Relaxed surfaces of HfTaC2 (P4/mmm)

Miller indices refer to the conventional cell with roughly a = 3.2 Å, c = 4.5 Å. A slab's termination, or an adsorbate's site, needn't be the most stable one. Unless it was free, the lattice is the bulk crystal's, which may come from another functional.

A (110) slab (14 C, 7 Hf and 7 Ta atoms), relaxed in r2SCAN:
28
Lattice="4.5292 0 0 0 4.5485 0 0 0 28.6455" pbc="T T F"
C 0 0 7.474
Hf 0 2.274 7.535
C 2.265 2.274 7.506
Ta 2.265 0 7.679
C 0 2.274 9.736
Hf 0 0 9.804
C 2.265 0 9.755
Ta 2.265 2.274 9.816
Ta 2.265 0 12.004
C 0 0 12.054
Hf 0 2.274 12.051
C 2.265 2.274 12.069
Hf 0 0 14.323
C 2.265 0 14.323
C 0 2.274 14.323
Ta 2.265 2.274 14.323
C 0 0 16.592
Ta 2.265 0 16.641
Hf 0 2.274 16.594
C 2.265 2.274 16.576
Hf 0 0 18.841
Ta 2.265 2.274 18.829
C 2.265 0 18.89
C 0 2.274 18.909
Ta 2.265 0 20.967
Hf 0 2.274 21.11
C 2.265 2.274 21.139
C 0 0 21.171

A (001) slab (6 C, 3 Hf and 3 Ta atoms), relaxed in r2SCAN with the first 4 atoms held:
12
Lattice="3.2163 0 0 0 3.2163 0 0 0 26.3229" pbc="T T F"
Hf 0 0 12.029
C 1.608 1.608 12.029
C 0 0 14.294
Ta 1.608 1.608 14.294
C 1.608 1.608 7.526
Hf 0 0 7.569
C 0 0 9.746
Ta 1.608 1.608 9.793
Hf 0 0 16.517
C 1.608 1.608 16.601
Ta 1.608 1.608 18.677
C 0 0 18.862
